Relaxed point defects in ScHf2N3 (P-3m1)

Each is one defect in a periodic cell, named by the atoms that it adds and removes. Nearby atoms may have rearranged, and its site needn't be the most stable one. Unless it was free, the lattice is the bulk crystal's, which may come from another functional.

One N vacancy (Hf18N26Sc9), relaxed in r2SCAN:
53
Lattice="9.5765 0 0 -4.7883 8.2935 0 4.7883 2.7645 7.8227" pbc="T T T"
Sc -1.586 2.765 0
Sc 1.586 2.765 0
Sc 4.788 2.765 0
Sc -3.187 5.538 0
Sc 3.187 5.538 0
Sc -1.601 8.284 0
Sc 1.601 8.284 0
Sc 4.788 8.294 0.055
N 1.618 0.934 1.283
N 4.788 0.93 1.339
N 7.959 0.934 1.283
N 0 3.689 1.334
N 3.199 3.682 1.339
N 6.377 3.682 1.339
N -1.593 6.449 1.334
N 1.593 6.449 1.334
N 4.788 6.425 1.283
Hf 3.142 1.814 2.607
Hf 6.435 1.814 2.607
Hf 9.577 1.832 2.612
Hf 1.608 4.601 2.593
Hf 7.968 4.601 2.593
Hf 4.788 4.666 2.607
Hf 0 7.386 2.593
Hf 3.201 7.377 2.612
Hf 6.375 7.377 2.612
N 1.618 2.802 3.911
N 4.788 2.765 3.903
N 7.959 2.802 3.911
N 3.17 5.491 3.911
N 6.406 5.491 3.911
N 9.577 5.529 3.919
N -1.553 8.294 3.911
N 1.553 8.294 3.911
Hf 9.577 3.628 5.216
Hf 3.18 3.693 5.23
Hf 6.396 3.693 5.23
Hf 1.647 6.48 5.216
Hf 4.788 6.461 5.211
Hf 7.93 6.48 5.216
Hf 0 9.201 5.23
Hf 3.201 9.21 5.211
Hf 6.375 9.21 5.211
N 4.788 4.604 6.489
N 7.987 4.612 6.484
N 11.166 4.612 6.484
N 3.17 7.359 6.539
N 6.406 7.359 6.539
N 9.577 7.364 6.484
N 1.593 10.138 6.489
N 7.983 10.138 6.489
N 4.788 10.162 6.539
Sc 4.788 8.294 7.768
